Relaxed structures from a DFT study of interstitial H in amorphous In-Ga-Zn oxide (In:Ga:Zn = 2:3:1)

They can include metastable forms and reference structures, such as a clean host or a free molecule. Learned potentials proposed many of the starting structures, and made any amorphous part.

A periodic cell (Ga36HIn24O102Zn12, charge +1), relaxed in r2SCAN:
175
Lattice="13.1329 0 0 0 13.1329 0 0 0 13.1329" pbc="T T T"
O 9.599 3.821 0.242
O 3.916 2 0.287
Ga 5.009 9.316 0.317
Ga 10.019 1.985 0.524
In 7.456 3.711 0.532
In 7.546 7.177 0.517
O 12.446 9.101 0.454
Ga 3.94 12.344 0.522
O 10.281 11.421 0.561
O 0.356 0.041 0.701
Ga 7.112 0.049 0.84
O 11.862 5.303 0.894
In 8.22 10.327 0.922
O 3.649 5.162 0.966
Ga 12.775 1.654 1.093
Zn 2.723 6.837 1.138
O 8.257 1.527 1.18
In 12.621 7.257 1.175
O 6.565 8.899 1.318
O 4.78 10.935 1.316
O 1.943 10.607 1.427
O 9.36 6.769 1.53
O 0.937 2.927 1.594
Ga 10.04 5.013 1.715
O 3.824 8.395 1.662
O 5.876 3.214 1.887
O 3.31 0.066 2.036
O 11.124 1.464 2.03
Ga 4.445 1.658 2.017
O 6.175 6.359 2.12
O 7.458 11.819 2.07
O 1.04 6.248 2.225
Ga 10.851 11.283 2.287
O 5.977 0.672 2.435
Zn 13.051 4.538 2.441
In 1.264 12.344 2.441
O 8.354 4.324 2.503
Ga 2.927 9.704 2.669
O 9.504 9.931 2.726
In 4.627 4.721 2.772
Zn 5.417 8.013 2.876
O 12.544 11.059 2.882
Zn 9.905 8.04 2.99
In 7.344 2.262 3.187
O 3.534 2.807 3.166
O 11.911 8.011 3.229
In 5.591 11.74 3.164
O 11.113 4.898 3.288
O 9.86 12.4 3.38
Ga 1.776 2.401 3.496
O 1.535 8.785 3.599
O 0.794 0.872 3.67
In 7.538 5.911 3.678
O 3.41 6.236 3.846
Ga 1.727 6.947 3.817
Ga 10.488 0.957 3.886
Ga 12.945 9.545 3.927
O 4.161 10.253 3.877
O 0.75 3.792 4.101
O 9.13 2.156 4.171
Ga 8.756 11.039 4.152
O 5.821 4.928 4.447
O 8.807 7.37 4.397
H 12.555 2.809 4.518
Zn 11.873 6.485 4.462
O 6.971 10.663 4.478
O 1.85 11.719 4.466
O 11.696 2.403 4.793
O 5.73 7.879 4.782
In 10.11 3.902 4.921
O 4.724 12.637 4.89
O 6.207 2.375 4.988
O 0.597 6.382 5.119
Ga 3.462 11.354 5.381
Ga 1.427 0.137 5.464
O 8.279 4.801 5.489
In 4.538 1.388 5.603
O 2.465 1.741 5.58
In 4.587 6.219 5.618
Ga 5.985 9.518 5.583
O 12.615 9.986 5.629
O 10.651 0.29 5.692
Ga 1.061 4.7 5.682
O 9.659 10.692 5.726
O 11.03 5.645 5.942
Ga 6.713 3.862 6.006
Zn 9.258 6.507 6.079
In 11.58 11.626 6.193
O 4.384 10.085 6.436
O 2.692 4.501 6.517
O 13.107 0.375 6.571
Ga 11.539 1.689 6.609
Zn 8.895 9.339 6.71
O 0.108 3.603 6.893
O 2.574 12.301 6.908
O 5.65 5.028 6.985
O 3.455 7.186 7.05
O 10.406 3.295 7.074
O 7.002 9.368 7.125
Zn 1.901 2.706 7.262
O 7.433 2.654 7.423
O 9.439 7.751 7.479
Ga 3.62 8.909 7.581
O 4.738 1.336 7.689
In 11.928 4.96 7.764
O 0.517 6.301 8
O 1.878 9.277 8.049
Zn 1.427 11.14 8.031
Ga 8.936 3.411 8.194
In 2.596 5.678 8.299
O 12.583 11.524 8.255
O 11.451 1.232 8.385
O 8.319 5.121 8.506
Ga 13.004 0.242 8.596
Ga 6.215 1.896 8.644
O 1.408 1.439 8.745
Ga 0.785 7.975 8.717
In 3.401 0.242 8.902
In 6.263 5.508 8.882
Ga 6.59 9.004 8.874
Ga 9.022 6.776 8.975
O 4.742 8.918 9.065
O 10.816 5.92 9.174
O 2.43 3.8 9.324
O 7.185 7.332 9.382
O 5.863 3.529 9.489
O 4.322 5.858 9.649
O 12.493 8.695 9.6
O 4.685 11.911 9.791
O 2.011 12.014 9.76
O 7.017 0.688 9.875
O 9.269 2.719 9.884
O 1.931 7.052 10.04
O 7.528 10.166 9.996
Zn 12.204 10.677 9.971
Ga 1.107 2.734 10.141
Ga 4.134 3.663 10.096
O 12.502 3.485 10.182
Ga 11.445 7.308 10.196
O 4.163 1.726 10.411
In 11.153 1.825 10.405
O 9.71 7.873 10.376
O 12.543 0.266 10.473
In 3.893 7.841 10.634
Ga 3.416 11.022 10.823
Ga 8.078 1.761 10.927
Ga 8.94 9.425 10.945
O 10.336 10.699 10.973
In 6.36 11.754 10.978
O 2.577 9.427 11.172
O 12.343 6.473 11.549
Ga 1.079 6.473 11.556
O 1.492 1.969 11.745
O 0 10.99 11.694
O 5.075 10.17 11.814
In 0.974 12.976 11.773
O 9.616 1.067 11.876
O 4.157 4.133 11.851
Ga 5.068 1.701 12.005
Zn 9.678 12.277 11.974
O 6.809 2.434 12.085
O 1.163 4.743 12.133
In 12.19 4.368 12.152
O 2.813 12.074 12.278
O 4.734 7.383 12.454
O 7.817 11.975 12.5
O 8.53 8.859 12.647
Zn 11.496 10.366 12.611
O 6.794 5.461 12.688
Ga 4.935 5.551 12.719
O 5.522 0.013 12.789
O 11.774 2.364 12.768
In 1.253 9.697 12.786
O 1.452 7.547 12.996
In 2.435 3.402 13.088

A periodic cell (Ga36HIn24O102Zn12, charge +1), relaxed in HSE06:
175
Lattice="13.1329 0 0 0 13.1329 0 0 0 13.1329" pbc="T T T"
O 3.959 2.046 0.282
O 9.59 3.813 0.255
Ga 5.004 9.319 0.322
O 12.449 9.062 0.404
Ga 10.013 1.985 0.531
In 7.456 3.713 0.541
In 7.553 7.179 0.528
Ga 3.946 12.343 0.515
O 10.273 11.407 0.571
O 0.354 0.043 0.705
Ga 7.107 0.05 0.843
O 11.865 5.318 0.891
In 8.216 10.327 0.926
O 3.672 5.173 0.978
Ga 12.763 1.646 1.103
Zn 2.725 6.837 1.134
O 8.251 1.521 1.177
In 12.631 7.257 1.187
O 6.565 8.901 1.301
O 4.761 10.936 1.329
O 1.928 10.596 1.422
O 9.366 6.768 1.511
O 0.932 2.92 1.586
Ga 10.041 5.016 1.707
O 3.827 8.398 1.665
O 5.897 3.222 1.909
O 3.298 0.089 2
O 11.113 1.443 2.035
Ga 4.447 1.661 2.011
O 6.193 6.373 2.131
O 7.435 11.812 2.054
O 1.042 6.262 2.236
Ga 10.832 11.286 2.3
O 5.971 0.674 2.443
Zn 13.057 4.542 2.434
In 1.27 12.343 2.432
O 8.365 4.323 2.498
Ga 2.928 9.708 2.663
O 9.489 9.938 2.743
In 4.627 4.719 2.779
Zn 5.431 8.02 2.876
O 12.534 11.047 2.853
Zn 9.899 8.04 2.974
O 3.521 2.821 3.128
In 7.33 2.253 3.197
O 11.909 8.013 3.22
In 5.595 11.738 3.166
O 11.11 4.887 3.28
Ga 1.768 2.406 3.441
O 9.847 12.393 3.4
O 1.535 8.788 3.601
O 0.817 0.871 3.658
In 7.545 5.882 3.664
Ga 1.736 6.954 3.829
Ga 10.473 0.957 3.891
O 3.412 6.235 3.866
Ga 12.944 9.552 3.914
O 4.157 10.264 3.869
O 0.749 3.776 4.093
O 9.116 2.155 4.165
Ga 8.765 11.033 4.188
O 5.821 4.944 4.44
Zn 11.885 6.469 4.441
O 8.799 7.344 4.362
O 1.856 11.73 4.448
H 12.541 2.807 4.508
O 6.975 10.681 4.493
O 11.685 2.408 4.787
O 5.73 7.912 4.789
In 10.102 3.899 4.914
O 4.731 12.627 4.888
O 6.183 2.386 4.993
O 0.601 6.358 5.109
Ga 3.457 11.353 5.373
Ga 1.44 0.144 5.455
O 8.279 4.79 5.482
In 4.555 1.356 5.635
O 2.498 1.722 5.59
In 4.62 6.257 5.608
Ga 5.981 9.543 5.598
O 12.598 10.013 5.604
O 10.673 0.292 5.689
Ga 1.069 4.678 5.669
O 9.658 10.71 5.768
O 11.014 5.651 5.919
Ga 6.713 3.866 6.006
Zn 9.253 6.525 6.051
In 11.583 11.636 6.208
O 4.364 10.071 6.428
O 2.669 4.474 6.541
O 13.121 0.387 6.567
Ga 11.547 1.699 6.606
Zn 8.876 9.379 6.773
O 0.088 3.61 6.882
O 2.575 12.29 6.891
O 5.67 5.059 6.967
O 3.458 7.174 7.041
O 10.401 3.296 7.063
O 6.982 9.41 7.15
Zn 1.885 2.689 7.25
O 7.428 2.664 7.429
O 9.399 7.75 7.469
Ga 3.612 8.895 7.579
O 4.758 1.298 7.707
In 11.928 4.996 7.715
O 0.525 6.304 7.997
Zn 1.443 11.136 8.026
O 1.875 9.263 8.052
Ga 8.939 3.413 8.191
In 2.592 5.668 8.29
O 12.593 11.534 8.257
O 11.464 1.234 8.38
O 8.31 5.109 8.54
Ga 13.016 0.249 8.592
O 1.423 1.437 8.748
Ga 6.222 1.898 8.653
Ga 0.785 7.968 8.727
In 3.419 0.237 8.925
In 6.251 5.504 8.872
Ga 6.572 8.998 8.888
Ga 9.01 6.771 8.965
O 10.819 5.932 9.127
O 4.726 8.909 9.071
O 2.418 3.811 9.353
O 7.17 7.323 9.362
O 5.835 3.536 9.469
O 4.312 5.87 9.622
O 12.485 8.678 9.601
O 2.038 12.008 9.75
O 4.698 11.915 9.816
O 7.025 0.704 9.884
O 9.281 2.702 9.872
O 1.919 7.046 10.049
O 7.524 10.144 10.015
Zn 12.203 10.665 9.969
Ga 1.111 2.718 10.149
Ga 4.122 3.667 10.104
O 12.51 3.456 10.228
Ga 11.437 7.288 10.189
O 4.171 1.733 10.422
In 11.158 1.821 10.392
O 9.703 7.855 10.372
O 12.569 0.288 10.47
In 3.871 7.826 10.626
Ga 3.419 11.024 10.836
Ga 8.095 1.765 10.932
Ga 8.946 9.408 10.956
O 10.334 10.689 10.978
In 6.366 11.733 10.987
O 2.591 9.427 11.193
O 12.343 6.43 11.516
Ga 1.069 6.459 11.561
O 0.006 10.993 11.696
O 1.51 1.962 11.751
O 4.138 4.179 11.842
O 5.073 10.196 11.838
In 0.972 12.977 11.786
O 9.63 1.065 11.873
Ga 5.092 1.697 12.002
Zn 9.668 12.269 11.982
O 6.824 2.448 12.081
In 12.212 4.351 12.172
O 1.164 4.744 12.175
O 2.813 12.089 12.274
O 4.723 7.389 12.437
O 7.81 11.974 12.498
Zn 11.502 10.374 12.622
O 6.793 5.468 12.719
Ga 4.939 5.566 12.727
O 8.533 8.862 12.659
O 5.527 0.021 12.801
O 11.768 2.372 12.798
In 1.246 9.684 12.78
O 1.45 7.538 12.991
In 2.45 3.397 13.075

A periodic cell (Ga36In24O102Zn12), relaxed in r2SCAN:
174
Lattice="13.1329 0 0 0 13.1329 0 0 0 13.1329" pbc="T T T"
In 2.394 3.397 -0.001
O 3.889 1.998 0.323
O 9.589 3.817 0.25
Ga 5.015 9.306 0.346
Ga 10.003 1.979 0.534
O 12.449 9.086 0.468
Ga 3.94 12.325 0.536
In 7.45 3.704 0.553
In 7.543 7.165 0.559
O 10.281 11.427 0.593
O 0.354 0.064 0.722
Ga 7.102 0.043 0.863
O 11.843 5.311 0.893
O 3.644 5.153 1
In 8.217 10.317 0.955
Ga 12.741 1.678 1.099
O 8.227 1.531 1.177
Zn 2.716 6.831 1.165
In 12.604 7.248 1.209
O 6.566 8.889 1.349
O 4.807 10.934 1.328
O 1.958 10.623 1.438
O 0.867 2.974 1.551
O 9.358 6.773 1.575
Ga 10.046 5.008 1.729
O 3.819 8.4 1.681
O 5.864 3.207 1.906
O 11.098 1.465 2.001
Ga 4.415 1.635 2.05
O 3.316 0.034 2.055
O 7.472 11.823 2.104
O 1.032 6.266 2.236
O 6.181 6.347 2.152
Ga 10.853 11.313 2.322
O 5.962 0.661 2.449
O 8.357 4.324 2.502
Zn 13.044 4.496 2.506
In 1.267 12.366 2.457
Ga 2.919 9.708 2.692
O 9.504 9.943 2.742
In 4.612 4.695 2.812
Zn 5.38 7.969 2.915
O 12.551 11.058 2.897
Zn 9.896 8.049 3.043
In 7.323 2.252 3.203
O 3.556 2.758 3.248
In 5.59 11.741 3.186
O 11.137 4.904 3.296
O 11.902 8.019 3.259
O 9.884 12.417 3.437
O 1.533 8.788 3.605
O 0.836 0.872 3.713
Ga 1.798 2.414 3.742
In 7.558 5.89 3.703
O 3.44 6.28 3.846
Ga 1.731 6.941 3.827
O 4.161 10.258 3.895
Ga 10.484 0.968 4.03
Ga 12.95 9.547 3.952
O 1.009 3.996 4.065
O 9.066 2.128 4.203
Ga 8.754 11.048 4.17
O 8.798 7.372 4.45
O 5.83 4.923 4.471
Zn 11.896 6.488 4.492
O 6.964 10.676 4.507
O 1.841 11.697 4.482
O 11.635 2.276 4.844
O 5.713 7.875 4.815
In 10.211 3.826 4.939
O 4.704 12.652 4.902
O 6.202 2.376 5.024
O 0.616 6.464 5.174
Ga 3.454 11.359 5.396
Ga 1.393 0.108 5.492
O 8.332 4.752 5.483
In 4.529 1.402 5.619
O 2.441 1.748 5.627
Ga 5.973 9.517 5.597
Ga 1.084 4.768 5.717
In 4.575 6.191 5.654
O 12.637 9.972 5.663
O 9.666 10.583 5.699
O 10.523 0.171 5.856
Ga 6.754 3.854 6.028
O 11.074 5.617 5.958
Zn 9.291 6.429 6.095
In 11.546 11.566 6.252
O 2.748 4.562 6.532
O 4.384 10.103 6.459
O 13.077 0.306 6.592
Ga 11.487 1.626 6.599
Zn 8.863 9.239 6.652
O 0.177 3.663 6.919
O 2.565 12.304 6.922
O 5.709 5.046 7.002
O 3.487 7.199 7.095
O 6.992 9.355 7.139
O 10.421 3.327 7.161
Zn 1.907 2.747 7.301
O 7.446 2.649 7.459
O 9.428 7.693 7.483
Ga 3.629 8.925 7.609
O 4.733 1.333 7.707
In 11.929 4.921 7.809
O 0.52 6.308 8.039
Zn 1.411 11.144 8.043
O 1.883 9.287 8.068
Ga 8.942 3.413 8.242
In 2.602 5.697 8.335
O 12.574 11.504 8.302
O 11.476 1.268 8.408
Ga 12.993 0.238 8.608
O 8.307 5.109 8.583
Ga 6.214 1.892 8.662
Ga 0.789 7.985 8.735
O 1.407 1.433 8.757
In 3.39 0.247 8.924
In 6.257 5.51 8.918
Ga 6.596 9.006 8.894
Ga 9.021 6.766 9.005
O 4.747 8.937 9.096
O 10.817 5.921 9.199
O 2.438 3.791 9.319
O 7.185 7.338 9.414
O 5.844 3.525 9.499
O 12.498 8.703 9.623
O 4.325 5.864 9.691
O 4.679 11.912 9.812
O 2.007 12.01 9.774
O 7.011 0.681 9.894
O 9.266 2.712 9.931
O 7.527 10.169 10.022
Zn 12.205 10.681 10.018
Ga 1.102 2.739 10.147
Ga 4.125 3.652 10.125
O 1.945 7.071 10.059
O 12.508 3.503 10.173
Ga 11.45 7.312 10.208
O 4.154 1.719 10.438
In 11.16 1.831 10.439
O 9.715 7.883 10.387
O 12.536 0.252 10.49
In 3.903 7.858 10.667
Ga 3.399 11.027 10.834
Ga 8.066 1.752 10.957
Ga 8.937 9.423 10.974
O 10.334 10.695 11.012
In 6.349 11.749 11.005
O 2.57 9.433 11.192
Ga 1.084 6.484 11.569
O 12.352 6.481 11.56
O 1.493 1.969 11.745
O 0 10.994 11.737
O 5.068 10.155 11.837
In 0.964 12.986 11.801
O 9.594 1.048 11.899
O 4.147 4.116 11.882
Ga 5.046 1.711 12.042
Zn 9.667 12.269 12.007
O 6.787 2.443 12.094
O 1.176 4.744 12.107
In 12.202 4.373 12.165
O 2.812 12.085 12.288
O 4.728 7.372 12.486
O 7.803 11.956 12.531
O 11.756 2.363 12.717
Ga 4.924 5.537 12.749
O 6.784 5.458 12.713
O 8.527 8.85 12.673
Zn 11.495 10.368 12.655
O 5.514 0.016 12.806
In 1.253 9.69 12.815
O 1.468 7.548 13.008

A periodic cell (Ga36HIn24O102Zn12, charge -1), relaxed in r2SCAN:
175
Lattice="13.1329 0 0 0 13.1329 0 0 0 13.1329" pbc="T T T"
In 2.353 3.41 0.107
O 9.524 3.716 0.275
O 3.821 1.966 0.362
O 12.512 9.02 0.435
Ga 9.932 1.883 0.484
Ga 5.051 9.568 0.459
Ga 3.951 12.502 0.488
O 0.397 0.016 0.63
In 7.429 3.699 0.599
In 7.475 7.222 0.624
O 10.306 11.504 0.607
O 11.557 5.485 0.702
Ga 12.784 1.649 0.828
Ga 7.075 0.015 0.892
Zn 3.055 6.974 0.877
O 3.632 5.118 0.961
In 8.313 10.318 0.993
O 8.204 1.493 1.21
O 2.117 10.699 1.224
In 12.629 7.188 1.25
O 6.574 8.984 1.335
O 4.961 11.211 1.294
O 0.714 2.988 1.455
O 11.158 0.978 1.647
O 3.842 8.584 1.6
Ga 9.986 4.919 1.701
O 9.112 6.62 1.846
O 5.789 3.198 1.879
O 3.28 0.095 2.043
Ga 4.397 1.669 2.099
Ga 11.071 12.232 2.108
O 0.912 5.978 2.171
O 6.105 6.419 2.176
O 7.57 11.862 2.163
In 1.328 12.364 2.349
O 5.942 0.67 2.486
O 8.252 4.206 2.572
Zn 12.997 4.351 2.651
Ga 2.81 9.822 2.73
O 9.331 9.754 2.717
O 12.536 11.231 2.702
In 4.603 4.735 2.803
Zn 5.207 8.008 2.99
O 11.097 4.398 3.081
Zn 9.886 7.982 3.135
O 11.842 7.961 3.148
O 1.36 8.656 3.135
In 7.274 2.261 3.227
In 5.669 11.741 3.224
O 3.516 2.805 3.253
Ga 1.698 6.862 3.577
Ga 12.841 9.577 3.566
O 9.953 12.356 3.585
In 7.561 5.947 3.679
O 3.481 6.399 3.704
O 1.003 0.725 3.846
O 4.361 10.066 3.809
Ga 8.777 10.888 4.044
O 1.966 11.105 3.971
Ga 1.925 2.32 4.056
O 0.959 3.834 4.19
O 8.926 2.021 4.382
O 5.858 4.913 4.45
Ga 10.137 0.71 4.633
O 8.734 7.442 4.626
O 6.978 10.7 4.563
O 4.567 12.613 4.829
In 10.27 3.749 4.866
O 5.722 7.819 4.856
O 11.474 2.015 4.982
O 6.149 2.347 5.065
O 0.798 6.551 5.124
Zn 12.146 7.37 5.198
Ga 3.353 11.264 5.221
H 12.834 11.946 5.222
O 8.414 4.698 5.428
O 12.374 9.384 5.366
Ga 5.877 9.524 5.533
Ga 0.914 13.017 5.511
O 9.601 10.399 5.638
In 4.536 1.305 5.728
Ga 1.212 4.85 5.689
In 4.536 6.17 5.651
O 2.534 1.811 5.775
O 11.242 5.74 5.835
Ga 6.789 3.846 5.986
Zn 9.371 6.282 6.119
In 11.435 11.158 6.244
Zn 8.645 8.889 6.264
O 10.489 13.087 6.294
O 2.924 4.821 6.359
O 4.31 10.15 6.417
O 2.204 12.111 6.511
Ga 11.402 1.59 6.809
O 0.079 0.853 6.866
O 0.337 3.862 6.997
O 5.799 5.063 6.96
O 6.921 9.293 7.08
O 10.497 3.377 7.171
O 3.67 7.232 7.242
Zn 1.453 2.34 7.283
O 7.53 2.636 7.441
O 9.504 7.665 7.421
Ga 3.687 8.976 7.645
In 11.973 5.04 7.74
O 4.801 1.169 7.788
O 0.551 6.424 7.978
Zn 1.427 11.159 8.028
O 1.922 9.316 8.053
O 12.57 11.513 8.227
Ga 8.993 3.44 8.262
In 2.612 5.681 8.27
O 8.36 5.139 8.536
O 11.354 1.23 8.597
Ga 6.288 1.875 8.631
Ga 12.924 0.24 8.736
Ga 0.864 8.034 8.782
In 6.306 5.521 8.866
Ga 6.649 9.039 8.864
O 1.4 1.412 9.027
Ga 9.059 6.808 8.964
In 3.444 0.365 9.201
O 10.857 5.951 9.175
O 4.795 9.026 9.151
O 5.881 3.512 9.43
O 2.452 3.865 9.378
O 7.217 7.356 9.385
O 12.52 8.761 9.571
O 4.386 5.791 9.711
O 2.073 11.977 9.694
O 4.74 11.917 9.816
O 7.065 0.693 9.892
O 9.282 2.792 9.973
O 2.013 7.056 10.028
O 7.557 10.173 10.045
Zn 12.184 10.714 10.037
Ga 4.173 3.741 10.086
O 12.511 3.529 10.206
Ga 11.493 7.358 10.167
Ga 1.142 2.872 10.284
O 9.752 7.903 10.356
O 4.162 1.805 10.497
O 12.461 0.138 10.582
In 11.169 1.867 10.552
In 3.963 7.83 10.636
Ga 3.5 10.975 10.838
Ga 8.067 1.809 10.949
Ga 8.957 9.407 11.009
In 6.396 11.797 11.018
O 10.37 10.667 11.064
O 2.609 9.414 11.156
Ga 1.163 6.45 11.542
O 12.455 6.511 11.451
O 0.048 10.947 11.729
In 1.021 12.925 11.735
O 1.412 1.963 11.85
O 9.552 1.021 11.882
O 4.301 3.949 11.906
O 5.091 10.171 11.861
O 1.214 4.684 12.017
Zn 9.664 12.241 11.989
Ga 5.048 1.909 12.105
O 6.823 2.538 12.079
In 12.181 4.464 12.147
O 2.953 12.234 12.143
O 4.559 7.191 12.474
O 7.806 11.916 12.566
O 11.676 2.433 12.653
Ga 4.98 5.424 12.723
O 8.589 8.807 12.707
O 5.571 0.154 12.777
O 6.825 5.48 12.757
In 1.284 9.608 12.792
Zn 11.557 10.398 12.778
O 1.508 7.477 13.01

A periodic cell (Ga36HIn24O102Zn12, charge -1), relaxed in HSE06:
175
Lattice="13.1329 0 0 0 13.1329 0 0 0 13.1329" pbc="T T T"
In 2.352 3.403 0.105
O 9.519 3.707 0.294
O 3.84 2.002 0.359
O 12.508 8.987 0.399
Ga 9.922 1.876 0.482
Ga 5.051 9.587 0.476
Ga 3.958 12.518 0.478
O 0.401 0.034 0.635
In 7.435 3.701 0.604
In 7.487 7.228 0.638
O 10.302 11.493 0.613
O 11.563 5.487 0.7
Ga 12.766 1.652 0.833
Zn 3.073 6.986 0.843
Ga 7.065 0.023 0.894
O 3.651 5.125 0.962
In 8.305 10.321 0.99
O 8.196 1.49 1.208
O 2.085 10.69 1.221
In 12.616 7.189 1.268
O 6.585 8.992 1.295
O 4.927 11.22 1.317
O 0.691 3.006 1.422
O 11.146 0.966 1.639
O 3.847 8.591 1.604
Ga 9.996 4.915 1.699
O 9.121 6.611 1.834
O 5.804 3.209 1.886
O 3.263 0.121 2.012
Ga 4.398 1.678 2.092
O 7.542 11.858 2.145
Ga 11.054 12.229 2.114
O 0.892 5.999 2.193
O 6.122 6.438 2.192
In 1.331 12.376 2.339
O 5.933 0.679 2.497
O 8.254 4.202 2.578
Zn 13.008 4.347 2.667
Ga 2.802 9.835 2.72
O 9.298 9.754 2.718
O 12.527 11.24 2.697
In 4.607 4.737 2.803
Zn 5.162 7.971 3.018
O 11.093 4.383 3.085
Zn 9.872 7.985 3.125
O 11.838 7.989 3.149
In 7.26 2.264 3.229
O 3.508 2.826 3.218
O 1.365 8.669 3.157
In 5.664 11.748 3.227
Ga 1.709 6.876 3.578
Ga 12.849 9.598 3.575
O 9.933 12.348 3.59
In 7.563 5.926 3.672
O 3.491 6.408 3.701
O 4.335 10.093 3.812
O 1.035 0.727 3.858
O 1.951 11.124 3.954
Ga 1.961 2.318 4.08
Ga 8.77 10.877 4.056
O 0.976 3.821 4.198
O 8.902 1.998 4.377
O 5.853 4.929 4.447
O 8.714 7.427 4.607
O 6.969 10.715 4.569
Ga 10.105 0.691 4.653
In 10.247 3.72 4.847
O 4.566 12.615 4.83
O 5.686 7.848 4.881
O 11.439 1.994 4.984
O 6.138 2.362 5.069
O 0.815 6.547 5.121
Zn 12.173 7.38 5.184
Ga 3.343 11.267 5.205
H 12.779 11.947 5.176
O 8.422 4.683 5.423
O 12.375 9.409 5.369
Ga 5.865 9.546 5.548
Ga 0.877 12.982 5.489
O 9.602 10.393 5.644
Ga 1.234 4.849 5.684
In 4.544 6.178 5.662
In 4.568 1.281 5.758
O 2.598 1.856 5.784
O 11.251 5.755 5.817
Ga 6.796 3.848 5.99
Zn 9.386 6.286 6.082
Zn 8.632 8.898 6.289
In 11.425 11.155 6.261
O 10.478 13.075 6.309
O 2.937 4.843 6.363
O 4.292 10.156 6.419
O 2.174 12.097 6.479
O 0.078 0.846 6.847
Ga 11.397 1.583 6.81
O 5.834 5.091 6.948
O 0.353 3.874 6.995
O 6.911 9.324 7.092
O 10.498 3.377 7.161
O 3.666 7.234 7.246
Zn 1.449 2.326 7.258
O 7.534 2.64 7.446
O 9.471 7.644 7.412
Ga 3.685 8.974 7.645
In 11.98 5.056 7.695
O 4.824 1.134 7.805
O 0.565 6.425 7.975
Zn 1.442 11.159 8.025
O 1.924 9.312 8.064
O 12.575 11.517 8.226
Ga 9.005 3.436 8.265
In 2.611 5.68 8.268
O 11.378 1.24 8.597
Ga 6.299 1.871 8.637
O 8.356 5.116 8.591
Ga 12.937 0.244 8.733
Ga 0.866 8.028 8.783
In 6.304 5.511 8.863
Ga 6.642 9.028 8.869
O 1.413 1.407 9.007
Ga 9.054 6.792 8.958
O 10.87 5.954 9.128
In 3.467 0.364 9.229
O 4.79 9.013 9.156
O 5.86 3.51 9.404
O 2.449 3.875 9.391
O 7.21 7.344 9.365
O 12.518 8.74 9.573
O 4.383 5.792 9.692
O 2.1 11.981 9.684
O 4.751 11.918 9.842
O 7.075 0.699 9.897
O 9.299 2.766 9.965
O 2.005 7.055 10.036
Zn 12.184 10.697 10.036
Ga 4.168 3.749 10.085
O 7.556 10.146 10.06
O 12.528 3.508 10.245
Ga 11.492 7.331 10.157
Ga 1.15 2.849 10.27
O 9.752 7.879 10.35
O 4.169 1.812 10.502
O 12.485 0.156 10.577
In 11.182 1.868 10.553
In 3.943 7.82 10.625
Ga 3.502 10.98 10.854
Ga 8.081 1.804 10.952
Ga 8.966 9.384 11.012
In 6.403 11.771 11.021
O 10.368 10.654 11.062
O 2.621 9.416 11.172
O 12.453 6.474 11.428
Ga 1.154 6.45 11.548
O 0.047 10.95 11.731
O 1.433 1.96 11.841
In 1.017 12.928 11.75
O 9.561 1.013 11.882
O 4.325 3.958 11.896
O 5.086 10.201 11.886
O 1.228 4.697 12.05
Zn 9.654 12.228 11.994
Ga 5.062 1.929 12.103
O 6.84 2.546 12.078
O 2.943 12.24 12.147
In 12.219 4.445 12.174
O 4.552 7.179 12.446
O 7.797 11.918 12.561
O 11.667 2.432 12.657
Ga 4.989 5.425 12.725
O 8.611 8.807 12.716
O 5.568 0.172 12.792
O 6.829 5.489 12.791
In 1.274 9.603 12.785
Zn 11.552 10.386 12.78
O 1.509 7.482 13.005
